Relaxed point defects in CuHf15Sr16O45F3 (P1)

Each is one defect in a periodic cell, named by the atoms that it adds and removes. Nearby atoms may have rearranged, and its site needn't be the most stable one. Unless it was free, the lattice is the bulk crystal's, which may come from another functional.

Sr in place of one O atom (CuF3Hf15O44Sr17, charge +2), loosely relaxed in r2SCAN:
80
Lattice="-11.5391 0.0032 0.0011 -5.7671 -5.807 -8.1725 -5.7687 -5.8241 8.1854" pbc="T T T"
Hf -14.425 -5.797 -8.086
Sr -11.511 -5.854 -6.214
O -14.818 -6.033 -6.059
O -8.965 -5.751 -6.052
Sr -5.751 -5.781 -6.122
F -13.563 -4.153 -4.425
O -18.471 -7.09 -4.31
O -12.739 -6.937 -4.221
O -7.492 -4.195 -4.113
Hf -11.569 -8.69 -3.997
Hf -14.549 -5.965 -3.993
Hf -8.541 -5.984 -4.02
Sr -11.616 -2.965 -4.021
Hf -5.811 -2.954 -4.026
O -9.872 -7.517 -3.866
O -16.149 -4.643 -3.79
O -15.656 -7.576 -3.734
F -10.27 -4.815 -3.538
Sr -14.469 -8.992 -1.968
Sr -20.253 -8.821 -1.951
O -17.749 -8.719 -1.977
O -11.901 -8.612 -1.975
O -8.307 -5.954 -1.987
O -14.107 -5.646 -1.997
Sr -3.143 -3.094 -1.959
Sr -8.615 -2.986 -1.959
O -6.038 -2.843 -1.986
Sr -17.328 -5.986 -1.946
Sr -11.635 -6.051 -1.844
F -12.229 -2.698 -1.794
O -15.795 -7.406 -0.483
O -10.252 -4.442 -0.41
O -15.964 -10.367 -0.261
O -10.057 -1.551 -0.284
O -21.708 -10.258 -0.181
O -10.058 -7.381 -0.108
O -4.498 -4.514 -0.144
O -4.246 -1.631 -0.109
Hf -11.553 -8.779 0.032
Hf -8.733 -5.804 0.013
Hf -5.823 -2.934 0.042
Hf -2.886 -0.13 0.016
O -13.009 -10.244 0.137
Hf -17.307 -8.744 0.051
Hf -14.51 -5.916 0.052
O -7.426 -4.211 0.226
Hf -11.536 -2.936 0.205
O -7.122 -1.342 0.242
O -12.971 -7.254 0.328
O -7.132 -7.162 0.356
O -18.842 -10.08 0.505
O -12.932 -1.474 0.49
Sr -14.103 -9.109 1.982
O -16.598 -8.834 1.956
Sr -8.741 -8.491 2.012
O -11.384 -8.905 2.101
O -14.738 -5.681 2.113
O -9.07 -5.721 2.054
Sr -6.177 -5.439 2.072
O -11.141 -3.086 2.121
Sr -2.987 -2.954 2.105
O -5.599 -2.926 2.107
Sr -8.64 -2.834 2.111
Sr -11.63 -5.821 2.162
Cu -15.801 -7.194 2.419
O -7.159 -6.972 3.656
O -13.184 -4.152 3.869
O -12.816 -7.098 3.977
O -7.469 -4.128 3.97
Hf -8.714 -5.864 4.139
Hf -11.563 -3.009 4.201
O -9.95 -7.526 4.274
Hf -14.404 -5.779 4.256
O -4.528 -4.49 4.427
O -10.344 -4.61 4.483
O -15.632 -7.33 4.606
Sr -11.532 -5.977 6.22
O -8.334 -5.964 6.177
Sr -17.283 -5.894 6.169
O -14.014 -5.609 6.249

Sr in place of one O atom (CuF3Hf15O44Sr17, charge +4), loosely relaxed in r2SCAN:
80
Lattice="-11.5391 0.0032 0.0011 -5.7671 -5.807 -8.1725 -5.7687 -5.8241 8.1854" pbc="T T T"
Hf -14.35 -5.795 -8.136
Hf -8.7 -5.802 -8.147
Sr -11.497 -6.177 -6.247
Sr -5.708 -5.718 -6.158
O -14.734 -6.013 -6.107
O -9.075 -5.466 -6.116
O -18.512 -7.092 -4.491
O -12.722 -7.004 -4.255
O -9.889 -7.526 -4.144
Hf -14.528 -5.997 -4.071
Hf -8.552 -5.942 -4.15
O -7.433 -4.178 -4.147
F -13.516 -4.131 -4.139
Hf -5.723 -2.945 -4.102
O -16.117 -4.654 -3.908
O -15.701 -7.564 -3.826
F -10.279 -4.806 -3.572
Sr -8.795 -8.779 -2.144
O -17.736 -8.638 -2.106
O -8.348 -6.068 -2.12
Sr -17.361 -5.891 -2.144
Sr -8.604 -2.93 -2.052
O -5.947 -2.753 -2.081
F -11.976 -2.708 -2.09
Sr -14.406 -8.886 -2.05
O -11.794 -8.648 -2.041
O -14.214 -5.984 -2.019
Sr -2.974 -2.956 -2.001
Sr -11.659 -6.028 -1.939
O -10.186 -4.392 -0.484
O -15.983 -10.262 -0.368
O -15.984 -4.502 -0.314
O -10.043 -1.47 -0.289
Hf -17.396 -8.787 -0.214
O -10.106 -7.305 -0.173
O -21.59 -10.17 -0.13
Hf -8.723 -5.819 -0.105
Hf -5.784 -2.947 -0.078
Hf -11.544 -8.712 0.004
Hf -14.44 -5.851 0.024
O -7.309 -4.324 -0.025
Hf -11.523 -2.917 0.044
O -4.247 -1.57 -0.028
O -13.018 -10.156 0.104
O -13.062 -4.295 0.053
O -15.911 -7.449 0.185
O -18.767 -7.303 0.248
O -7.156 -1.444 0.183
O -12.933 -7.217 0.273
O -1.366 -1.372 0.272
O -18.641 -10.132 0.7
Sr -5.832 -5.699 1.508
Sr -8.781 -8.555 1.941
O -11.356 -8.855 2.042
Sr -11.535 -5.759 2.031
O -9.006 -5.68 1.952
O -11.159 -3.077 1.982
O -5.628 -3.1 2.009
Sr -14.478 -3.008 1.989
Sr -8.603 -2.932 1.957
Sr -14.123 -8.63 2.063
O -14.697 -5.655 2.054
O -7.031 -6.967 3.448
Sr -17.261 -8.888 3.705
O -12.695 -7.059 3.85
O -13.18 -4.14 3.816
Hf -8.642 -5.81 4.025
O -7.561 -4.045 3.982
Hf -11.542 -2.995 4.014
Cu -17.015 -6.108 4.066
Hf -14.309 -5.824 4.115
Hf -5.824 -2.967 4.072
O -15.447 -7.526 4.17
O -9.822 -7.542 4.166
O -10.345 -4.628 4.295
O -16.019 -4.541 4.46
Sr -11.438 -6.002 6.059
O -8.406 -5.935 6.12
O -13.966 -5.672 6.184
Sr -5.866 -5.78 6.633

Sr in place of one O atom (CuF3Hf15O44Sr17, charge +3, atomic moments summing to 0.4 μB), loosely relaxed in r2SCAN:
80
Lattice="-11.5391 0.0032 0.0011 -5.7671 -5.807 -8.1725 -5.7687 -5.8241 8.1854" pbc="T T T"
Sr -11.518 -6.033 -6.277
O -14.773 -6.032 -6.116
Sr -5.741 -5.71 -6.133
O -9.02 -5.635 -6.117
O -18.493 -7.099 -4.421
F -13.533 -4.118 -4.386
O -12.723 -6.988 -4.287
O -7.445 -4.17 -4.212
Hf -14.522 -5.975 -4.078
Hf -8.542 -5.951 -4.131
Hf -5.741 -2.942 -4.112
O -9.905 -7.499 -4.039
O -16.12 -4.646 -3.873
O -15.695 -7.526 -3.717
F -10.253 -4.774 -3.61
Sr -8.762 -8.815 -2.089
O -17.746 -8.727 -2.08
Sr -17.327 -5.979 -2.101
O -8.335 -5.999 -2.099
O -14.051 -5.698 -2.072
O -5.974 -2.759 -2.081
Sr -14.424 -8.924 -2.007
O -11.814 -8.669 -2.046
Sr -11.567 -6.074 -1.992
Sr -8.598 -2.972 -2.04
Sr -3.038 -3.024 -2.044
F -12.087 -2.752 -1.987
O -10.21 -4.428 -0.464
O -15.966 -10.286 -0.312
O -15.95 -4.457 -0.299
O -10.043 -1.532 -0.334
O -21.654 -10.23 -0.163
O -15.882 -7.333 -0.224
O -10.077 -7.349 -0.195
Hf -17.362 -8.803 -0.132
Hf -8.72 -5.826 -0.08
Hf -5.789 -2.943 -0.063
O -4.26 -1.571 -0.075
Hf -11.552 -8.735 0.002
Hf -14.407 -5.836 -0.029
O -7.305 -4.331 0.023
Hf -8.619 -0.016 0.006
Hf -2.921 -0.036 0.03
O -13.035 -10.162 0.121
Hf -11.52 -2.938 0.106
O -18.765 -7.297 0.227
O -12.937 -7.233 0.226
O -13.047 -4.292 0.249
O -7.162 -1.445 0.2
O -12.879 -1.37 0.312
O -18.76 -10.166 0.486
Sr -5.769 -5.769 1.462
Sr -8.758 -8.561 1.917
O -11.318 -8.858 2.033
Sr -14.23 -8.631 2.039
O -14.748 -5.81 2.021
Sr -11.561 -5.747 2.037
O -9.037 -5.695 1.966
O -5.604 -3.088 2.017
Sr -14.513 -2.999 2.01
O -11.08 -3.025 2.032
Sr -8.569 -2.916 1.963
O -7.013 -6.877 3.483
O -13.138 -4.173 3.734
Sr -17.28 -8.796 3.845
O -12.697 -7.069 3.832
Hf -8.66 -5.801 4.037
O -7.586 -4.015 3.989
Cu -17.054 -5.935 4.053
Hf -14.31 -5.843 4.105
Hf -11.531 -3 4.062
Hf -5.83 -2.947 4.068
O -9.822 -7.545 4.17
O -15.454 -7.483 4.321
O -10.344 -4.627 4.34
O -15.951 -4.473 4.401
Sr -11.465 -5.98 6.101
O -8.389 -5.928 6.124
O -13.979 -5.686 6.158
Sr -5.879 -5.855 6.641

Sr in place of one Cu atom (F3Hf15O45Sr17, charge +1), loosely relaxed in r2SCAN:
80
Lattice="-11.5391 0.0032 0.0011 -5.7671 -5.807 -8.1725 -5.7687 -5.8241 8.1854" pbc="T T T"
Sr -11.529 -5.732 -6.247
Sr -5.755 -5.648 -6.182
O -14.779 -5.977 -6.118
O -9.01 -5.841 -6.122
F -13.441 -4.14 -4.484
O -18.483 -7.047 -4.406
O -12.728 -6.952 -4.289
O -7.468 -4.128 -4.31
Hf -11.532 -8.683 -4.078
Hf -14.511 -5.919 -4.062
Hf -8.524 -5.901 -4.102
O -9.849 -7.473 -3.846
O -4.556 -4.588 -3.839
O -15.652 -7.496 -3.744
F -10.276 -4.775 -3.64
O -17.721 -8.615 -2.063
O -8.252 -5.783 -2.058
O -14.035 -5.599 -2.059
Sr -14.442 -8.938 -2.019
Sr -20.216 -8.837 -2.015
O -11.866 -8.642 -2.035
Sr -17.272 -5.971 -1.98
Sr -8.58 -3.015 -1.98
Sr -3.092 -3.035 -2.028
O -6.034 -2.837 -2.048
Sr -11.547 -6.058 -1.945
F -12.179 -2.788 -1.885
O -16.004 -10.37 -0.426
O -15.702 -7.391 -0.351
O -10.251 -4.457 -0.407
O -9.981 -1.579 -0.334
O -10.26 -10.332 -0.234
O -9.942 -7.415 -0.238
O -4.465 -4.493 -0.228
O -4.17 -1.607 -0.22
Hf -20.182 -11.6 0.006
Hf -17.279 -8.737 -0.004
Hf -11.538 -8.734 0.004
Hf -14.417 -5.805 0.008
Hf -8.661 -5.786 -0.015
Hf -5.771 -2.896 0.002
Hf -11.515 -2.892 0.141
O -13.142 -10.014 0.233
O -12.812 -7.101 0.229
O -7.363 -4.188 0.23
O -7.075 -1.302 0.195
O -7.058 -7.102 0.299
O -12.819 -1.3 0.331
O -18.911 -10.003 0.351
O -13.097 -4.217 0.352
O -16.69 -9.018 1.854
O -11.224 -8.809 2.043
Sr -14.307 -8.572 2.004
Sr -8.675 -8.449 1.977
O -9.105 -5.74 1.997
Sr -5.789 -5.599 2.002
O -5.474 -2.916 2.044
Sr -8.582 -2.804 2.03
Sr -2.904 -2.792 2.033
O -14.784 -5.94 2.051
Sr -11.604 -5.687 2.08
O -11.083 -2.98 2.067
O -7.127 -6.914 3.563
O -13.151 -4.136 3.76
O -12.762 -7.062 3.86
O -7.439 -4.081 3.872
Sr -17.273 -8.655 4.024
Hf -11.546 -8.729 4.079
Hf -14.411 -5.798 4.119
Hf -8.657 -5.788 4.066
Hf -11.543 -2.953 4.128
O -9.912 -7.464 4.295
O -4.519 -4.516 4.309
O -10.315 -4.545 4.397
O -15.521 -7.342 4.645
Sr -11.513 -5.969 6.106
Sr -17.229 -5.905 6.134
O -8.247 -5.829 6.116
O -14 -5.576 6.166
Hf -8.642 -5.827 8.162

Cu in place of one F atom (Cu2F2Hf15O45Sr16, charge +2), loosely relaxed in r2SCAN:
80
Lattice="-11.5391 0.0032 0.0011 -5.7671 -5.807 -8.1725 -5.7687 -5.8241 8.1854" pbc="T T T"
Sr -11.517 -5.78 -6.259
Sr -5.807 -5.651 -6.189
O -9.011 -5.852 -6.1
O -14.741 -5.758 -6.109
O -18.533 -7.064 -4.37
O -12.847 -7.087 -4.415
O -7.467 -4.169 -4.283
Hf -14.541 -5.925 -4.1
Hf -8.572 -5.9 -4.093
O -4.493 -4.52 -3.857
O -9.934 -7.437 -3.84
F -10.329 -4.654 -3.653
O -15.691 -7.422 -3.638
Cu -12.541 -4.077 -3.53
O -13.656 -5.211 -2.372
O -11.88 -8.667 -2.05
Sr -8.782 -3.013 -2.138
O -6.167 -2.825 -2.052
Sr -14.44 -8.966 -1.994
Sr -20.261 -8.901 -2.032
O -17.753 -8.611 -2.047
Sr -17.338 -5.92 -2.001
O -8.354 -5.801 -2.028
Sr -11.347 -6.156 -1.891
F -11.927 -2.811 -1.932
Sr -3.038 -2.822 -1.95
O -16.004 -10.326 -0.404
O -15.701 -7.347 -0.398
O -4.413 -4.45 -0.372
O -10.304 -10.376 -0.257
O -10.245 -4.513 -0.252
O -9.977 -1.606 -0.291
O -9.907 -7.489 -0.192
O -4.261 -1.54 -0.193
Hf -14.43 -11.614 0.02
Hf -11.564 -8.77 -0.001
Hf -17.293 -8.735 -0.036
Hf -14.405 -5.763 0.026
Hf -8.637 -5.835 0.032
Hf -5.807 -2.903 -0.032
O -12.816 -7.074 0.125
O -18.929 -10.007 0.205
Hf -11.51 -2.91 0.175
O -13.176 -10.004 0.288
O -7.324 -4.267 0.281
O -12.865 -1.339 0.292
O -7.126 -1.335 0.259
O -18.561 -7.119 0.371
O -13.093 -4.201 0.362
O -16.755 -9.149 1.905
O -11.25 -8.802 2.046
Sr -8.713 -8.578 1.957
O -14.786 -5.849 1.963
O -5.458 -2.989 2.024
Sr -8.545 -2.822 2.009
Sr -2.915 -2.806 2.044
Sr -14.395 -8.594 2.105
O -9.039 -5.885 2.062
Sr -11.573 -5.745 2.051
Sr -5.82 -5.569 2.059
O -11.066 -2.913 2.109
Cu -17.426 -8.266 3.33
O -12.82 -7.093 3.791
O -13.133 -4.175 3.776
O -7.393 -4.207 3.835
O -7.14 -7.11 3.952
Hf -11.577 -8.723 4.1
Hf -14.449 -5.842 4.073
Hf -8.689 -5.825 4.104
Hf -11.564 -2.954 4.138
Hf -5.791 -2.909 4.085
O -15.661 -7.406 4.267
O -4.5 -4.516 4.287
O -10.007 -7.412 4.371
O -10.271 -4.513 4.424
Sr -17.267 -6.078 5.984
Sr -11.556 -5.947 6.127
O -14.102 -5.736 6.112
O -8.293 -5.83 6.162
Hf -14.445 -5.818 8.147

Cu in place of one F atom (Cu2F2Hf15O45Sr16, charge +4, atomic moments summing to 1.9 μB), loosely relaxed in r2SCAN:
80
Lattice="-11.5391 0.0032 0.0011 -5.7671 -5.807 -8.1725 -5.7687 -5.8241 8.1854" pbc="T T T"
Hf -8.657 -5.795 -8.149
Sr -11.511 -5.775 -6.23
Sr -5.816 -5.653 -6.189
O -14.734 -5.661 -6.122
O -8.989 -5.744 -6.102
O -12.928 -7.202 -4.433
O -18.57 -7.12 -4.378
Hf -14.575 -5.951 -4.173
O -7.448 -4.177 -4.248
Hf -8.579 -5.879 -4.092
Hf -5.787 -2.93 -4.063
O -9.982 -7.395 -3.894
O -4.581 -4.609 -3.872
Cu -12.963 -3.53 -3.756
O -15.714 -7.462 -3.655
F -10.275 -4.586 -3.714
O -13.515 -4.96 -2.766
O -17.741 -8.704 -2.069
O -11.898 -8.645 -2.06
Sr -14.433 -8.959 -2.004
Sr -20.27 -8.831 -2.035
Sr -11.418 -6.02 -1.989
Sr -17.354 -5.903 -2.012
O -8.371 -5.81 -2.041
Sr -8.706 -3.044 -2.03
O -6.105 -2.816 -2.022
F -11.968 -2.694 -1.911
Sr -3.1 -2.835 -1.733
O -15.722 -7.327 -0.462
O -15.952 -10.276 -0.359
O -10.222 -10.283 -0.255
O -15.978 -4.477 -0.304
O -10.252 -4.489 -0.278
O -9.96 -7.432 -0.206
O -10.024 -1.548 -0.241
Hf -17.296 -8.714 -0.08
O -4.315 -1.497 -0.087
Hf -11.565 -8.724 -0.033
Hf -8.668 -5.835 0
Hf -5.836 -2.899 0.012
O -12.885 -7.093 0.14
O -13.101 -10.066 0.205
Hf -14.482 -5.809 0.179
O -7.359 -4.261 0.25
Hf -11.534 -2.913 0.16
O -18.834 -10.059 0.252
O -18.594 -7.137 0.28
O -13.147 -4.233 0.299
O -7.16 -1.368 0.317
O -1.379 -1.379 0.348
Sr -8.766 -8.638 1.83
O -16.757 -8.964 1.945
O -11.318 -8.777 2.037
Sr -14.244 -8.697 2.042
Sr -11.536 -5.785 2.039
Sr -5.904 -5.587 1.975
O -5.464 -3.058 2.044
Sr -8.567 -2.913 2.037
O -14.892 -5.972 2.064
O -8.969 -5.914 2.065
O -11.079 -2.978 2.096
Sr -2.916 -2.767 2.071
Cu -16.952 -8.142 3.528
O -13.097 -4.224 3.72
O -18.727 -7.63 3.758
O -12.829 -7.115 3.821
O -7.263 -4.427 3.869
Hf -8.719 -5.876 4.114
Hf -14.367 -5.77 4.114
Hf -11.551 -2.951 4.111
Hf -5.78 -2.941 4.086
O -9.953 -7.484 4.364
O -10.207 -4.563 4.386
O -15.956 -4.479 4.377
O -15.642 -7.393 4.463
O -8.284 -5.963 6.147
O -14.055 -5.74 6.136
Sr -17.254 -5.912 6.159
Sr -11.534 -5.938 6.167
Hf -14.421 -5.821 8.161

Cu in place of one F atom (Cu2F2Hf15O45Sr16, charge +1, atomic moments summing to 0.8 μB), loosely relaxed in r2SCAN:
80
Lattice="-11.5391 0.0032 0.0011 -5.7671 -5.807 -8.1725 -5.7687 -5.8241 8.1854" pbc="T T T"
Sr -11.539 -5.72 -6.214
Sr -5.804 -5.648 -6.184
O -14.788 -5.869 -6.114
O -9.009 -5.869 -6.109
O -18.517 -7.067 -4.393
O -12.795 -7.02 -4.34
O -7.437 -4.168 -4.304
Hf -11.56 -8.702 -4.069
Hf -14.521 -5.911 -4.067
Hf -8.558 -5.904 -4.097
O -9.908 -7.445 -3.829
O -4.502 -4.536 -3.834
Cu -12.609 -4.017 -3.778
O -15.687 -7.464 -3.719
F -10.249 -4.652 -3.631
O -17.746 -8.626 -2.058
O -13.975 -5.561 -2.085
Sr -8.742 -3.046 -2.122
O -6.122 -2.819 -2.051
Sr -20.256 -8.887 -2.02
Sr -14.443 -8.935 -2.014
O -11.893 -8.624 -2.033
Sr -17.293 -5.945 -1.999
O -8.285 -5.802 -2.038
F -12.019 -2.902 -1.962
Sr -11.479 -6.087 -1.927
Sr -3.062 -2.956 -1.949
O -16.019 -10.356 -0.418
O -15.719 -7.385 -0.371
O -10.308 -10.376 -0.265
O -10.26 -4.518 -0.31
O -4.474 -4.478 -0.264
O -9.98 -1.622 -0.336
O -9.925 -7.461 -0.219
O -4.216 -1.583 -0.207
Hf -14.431 -11.62 0.005
Hf -11.555 -8.758 0.004
Hf -17.292 -8.741 -0.022
Hf -14.42 -5.805 -0.013
Hf -8.65 -5.826 0.008
Hf -5.816 -2.886 -0.015
Hf -11.522 -2.919 0.143
O -12.819 -7.098 0.231
O -7.104 -1.298 0.248
O -18.943 -10.003 0.261
O -13.172 -10.007 0.288
O -18.57 -7.111 0.346
O -13.114 -4.206 0.331
O -7.369 -4.218 0.262
O -12.841 -1.33 0.266
O -16.7 -9.097 1.876
Sr -8.655 -8.538 2.023
O -14.797 -5.872 2.007
O -9.042 -5.851 2.044
Sr -5.815 -5.542 2.015
O -5.484 -2.949 2.043
Sr -8.577 -2.791 2.023
Sr -2.931 -2.812 2.021
O -11.209 -8.813 2.051
Sr -14.353 -8.57 2.083
Sr -11.577 -5.721 2.052
O -11.092 -2.969 2.076
Cu -17.257 -8.172 3.371
O -12.785 -7.075 3.821
O -7.031 -6.928 3.847
O -13.163 -4.159 3.769
O -7.455 -4.105 3.859
Hf -11.551 -8.722 4.093
Hf -14.448 -5.826 4.072
Hf -8.663 -5.805 4.097
Hf -11.565 -2.96 4.125
O -9.926 -7.454 4.34
O -15.619 -7.425 4.339
O -4.529 -4.523 4.308
O -10.308 -4.545 4.404
Sr -17.266 -6.102 5.995
Sr -11.555 -5.962 6.12
O -8.279 -5.807 6.148
O -14.081 -5.695 6.123
Hf -14.451 -5.814 8.157

Cu in place of one F atom (Cu2F2Hf15O45Sr16, charge +3, atomic moments summing to 1 μB), loosely relaxed in r2SCAN:
80
Lattice="-11.5391 0.0032 0.0011 -5.7671 -5.807 -8.1725 -5.7687 -5.8241 8.1854" pbc="T T T"
Sr -11.527 -5.714 -6.21
Sr -5.802 -5.653 -6.188
O -9.008 -5.735 -6.108
O -14.732 -5.638 -6.12
O -12.922 -7.194 -4.452
O -18.573 -7.139 -4.392
O -7.44 -4.194 -4.285
Hf -14.557 -5.925 -4.174
Hf -8.572 -5.889 -4.1
Hf -5.798 -2.936 -4.069
O -9.986 -7.385 -3.894
O -4.583 -4.61 -3.848
Cu -12.956 -3.42 -3.823
O -15.702 -7.458 -3.674
F -10.24 -4.565 -3.727
O -13.458 -4.904 -2.845
O -17.719 -8.705 -2.074
O -11.922 -8.613 -2.062
O -8.36 -5.8 -2.055
Sr -14.448 -8.988 -2.024
Sr -20.247 -8.839 -2.034
Sr -11.432 -5.997 -2.021
Sr -17.348 -5.942 -2.008
Sr -8.708 -3.045 -2.016
O -6.107 -2.824 -2.022
F -12.032 -2.661 -1.874
Sr -3.115 -2.897 -1.782
O -15.709 -7.349 -0.451
O -15.956 -10.303 -0.361
O -10.225 -10.287 -0.268
O -15.984 -4.505 -0.31
O -10.262 -4.485 -0.319
O -9.964 -7.429 -0.218
O -10.021 -1.552 -0.218
Hf -17.293 -8.73 -0.053
O -4.291 -1.535 -0.099
Hf -11.565 -8.725 -0.04
Hf -8.679 -5.83 -0.015
Hf -5.832 -2.908 0.021
Hf -2.89 -0.017 0.016
O -13.103 -10.079 0.193
O -18.604 -7.131 0.24
O -12.892 -7.101 0.176
Hf -14.495 -5.829 0.219
O -7.373 -4.252 0.247
Hf -11.54 -2.92 0.163
O -18.855 -10.043 0.251
O -13.157 -4.251 0.317
O -7.143 -1.359 0.325
O -1.372 -1.38 0.395
Sr -8.737 -8.623 1.84
O -16.822 -8.953 1.927
O -11.304 -8.787 2.033
Sr -14.272 -8.741 2.001
O -8.982 -5.883 2.046
Sr -5.947 -5.634 1.994
O -5.459 -3.089 2.046
O -14.931 -6 2.098
Sr -11.541 -5.796 2.073
O -11.075 -3.014 2.093
Sr -8.569 -2.918 2.056
Sr -2.916 -2.787 2.088
Cu -16.836 -8.093 3.531
O -18.699 -7.506 3.664
O -13.092 -4.249 3.732
O -12.864 -7.144 3.825
O -7.273 -4.408 3.878
Hf -8.68 -5.921 4.1
Hf -11.542 -2.976 4.113
Hf -5.782 -2.937 4.086
Hf -14.398 -5.805 4.16
O -9.982 -7.472 4.35
O -10.19 -4.571 4.379
O -15.943 -4.449 4.405
O -15.687 -7.317 4.679
Sr -11.505 -5.951 6.15
O -8.292 -5.98 6.144
Sr -17.257 -5.94 6.151
O -13.993 -5.688 6.162
Hf -14.413 -5.818 8.159

Cu in place of one O atom (Cu2F3Hf15O44Sr16, charge +1), loosely relaxed in r2SCAN:
80
Lattice="-11.5391 0.0032 0.0011 -5.7671 -5.807 -8.1725 -5.7687 -5.8241 8.1854" pbc="T T T"
Sr -11.543 -5.993 -6.219
Sr -5.763 -5.634 -6.16
O -14.734 -5.936 -6.127
O -9.031 -5.907 -6.139
O -18.525 -7.077 -4.425
O -7.394 -4.195 -4.377
O -12.783 -7.064 -4.291
F -13.287 -4.192 -4.325
Hf -14.492 -5.91 -4.072
Hf -8.556 -5.891 -4.124
O -9.913 -7.451 -3.855
O -16.036 -4.545 -3.861
O -15.696 -7.464 -3.757
F -10.24 -4.665 -3.727
O -17.752 -8.601 -2.08
Sr -11.528 -5.964 -2.052
O -8.282 -5.782 -2.072
O -14.043 -5.678 -2.06
Sr -14.396 -2.992 -2.129
O -6.148 -2.879 -2.069
Sr -20.259 -8.853 -2.031
Sr -14.432 -8.887 -2.023
O -11.873 -8.71 -2.031
Sr -17.283 -5.928 -2.041
Sr -8.696 -3.101 -2.029
F -11.942 -2.878 -1.978
O -16.015 -10.323 -0.361
O -15.737 -7.409 -0.306
O -9.967 -7.4 -0.293
O -10.241 -4.48 -0.344
O -4.482 -4.518 -0.271
O -9.999 -1.562 -0.347
O -4.199 -1.606 -0.274
O -10.231 -10.306 -0.199
Hf -17.319 -8.754 -0.092
Hf -5.774 -2.94 -0.063
Hf -11.53 -8.691 0.028
Hf -14.429 -5.808 -0.011
Hf -8.664 -5.828 -0.015
Hf -11.511 -2.894 0.094
O -13.1 -10.055 0.248
O -18.908 -10.026 0.245
O -7.1 -1.353 0.196
O -12.829 -1.301 0.234
O -18.618 -7.136 0.278
O -12.839 -7.113 0.254
O -13.113 -4.198 0.263
O -7.35 -4.243 0.253
O -11.183 -8.784 2.048
O -14.788 -5.85 2.028
O -9.067 -5.824 2.021
Sr -11.58 -5.684 2.026
Sr -5.837 -5.661 1.975
O -11.098 -2.976 2.045
O -5.462 -2.927 2.028
Sr -8.574 -2.826 2.009
Sr -2.898 -2.831 1.995
Sr -8.578 -8.57 2.062
Sr -14.294 -8.53 2.081
Cu -17.112 -9.052 2.503
O -13.145 -4.161 3.739
O -7.211 -7.098 3.765
O -12.699 -7.025 3.805
O -7.413 -4.161 3.828
Hf -11.535 -8.715 4.087
Hf -14.395 -5.81 4.091
Hf -8.683 -5.805 4.079
Hf -11.552 -2.945 4.087
Hf -5.766 -2.943 4.096
Cu -17.053 -7.565 4.184
O -15.268 -7.602 4.354
O -9.943 -7.445 4.387
O -16.043 -4.549 4.355
O -10.303 -4.528 4.397
Sr -11.514 -6.001 6.105
O -8.304 -5.751 6.136
O -14.037 -5.644 6.128
Sr -5.817 -5.741 6.313
Hf -14.409 -5.821 8.153
Hf -8.679 -5.821 8.177

Cu in place of one O atom (Cu2F3Hf15O44Sr16, charge +3), loosely relaxed in r2SCAN:
80
Lattice="-11.5391 0.0032 0.0011 -5.7671 -5.807 -8.1725 -5.7687 -5.8241 8.1854" pbc="T T T"
Hf -14.383 -5.819 -8.108
O -8.967 -5.882 -6.167
O -14.787 -5.994 -6.08
Sr -11.464 -6.04 -6.086
Sr -5.8 -5.637 -6.142
O -18.53 -7.094 -4.36
O -12.858 -7.164 -4.27
O -7.447 -4.174 -4.313
F -13.242 -4.275 -4.195
Hf -8.57 -5.888 -4.14
Hf -5.804 -2.895 -4.069
Hf -14.535 -5.944 -4.046
O -9.947 -7.442 -3.913
F -10.339 -4.707 -3.948
O -4.533 -4.556 -3.907
O -15.747 -7.468 -3.642
O -17.767 -8.767 -2.055
Sr -8.779 -8.765 -2.077
Sr -17.335 -5.852 -2.062
Sr -11.556 -5.924 -2.091
O -8.369 -5.766 -2.098
Sr -14.376 -2.993 -2.139
O -6.139 -2.878 -2.053
Sr -14.408 -8.902 -2.023
O -11.859 -8.73 -2.046
O -14.104 -5.71 -2.027
Sr -8.686 -3.083 -2.038
F -11.898 -2.692 -1.987
O -10.238 -4.42 -0.395
O -15.969 -10.282 -0.3
O -10.037 -7.343 -0.264
O -4.171 -1.62 -0.294
O -9.95 -1.48 -0.305
Hf -17.315 -8.719 -0.168
O -4.512 -4.534 -0.238
O -21.62 -10.164 -0.082
O -15.776 -7.429 -0.074
Hf -5.761 -2.911 -0.051
Hf -11.597 -8.669 -0.011
Hf -14.429 -5.774 0.012
Hf -8.695 -5.786 -0.041
Hf -2.889 -0.026 -0.034
O -13.067 -10.096 0.137
Hf -11.5 -2.871 0.097
O -7.119 -7.156 0.163
O -12.894 -7.124 0.229
O -13.089 -4.182 0.23
O -7.359 -4.226 0.226
O -7.043 -1.296 0.246
O -12.8 -1.292 0.262
O -18.577 -9.967 0.922
Sr -9 -8.501 1.911
Sr -5.811 -5.62 1.879
O -11.422 -8.747 2.048
O -9.086 -5.837 1.987
Sr -11.615 -5.7 2.036
Sr -8.554 -2.866 2.039
O -5.448 -2.94 2.028
Sr -2.876 -2.843 1.998
Sr -14.302 -8.526 2.101
O -14.723 -5.798 2.076
O -11.088 -2.963 2.052
Cu -17.985 -8.996 2.495
O -18.722 -7.323 3.477
O -13.117 -4.159 3.747
O -7.318 -4.306 3.772
O -12.694 -6.995 3.911
Cu -17.031 -7.616 4.038
Hf -8.645 -5.867 4.027
Hf -14.358 -5.765 4.145
Hf -11.525 -2.958 4.073
Hf -5.765 -2.985 4.085
O -15.292 -7.565 4.347
O -9.909 -7.502 4.285
O -10.211 -4.544 4.349
O -16.007 -4.545 4.43
Sr -11.464 -5.988 6.091
O -8.265 -5.874 6.074
O -13.964 -5.522 6.241
Sr -5.746 -5.728 6.367
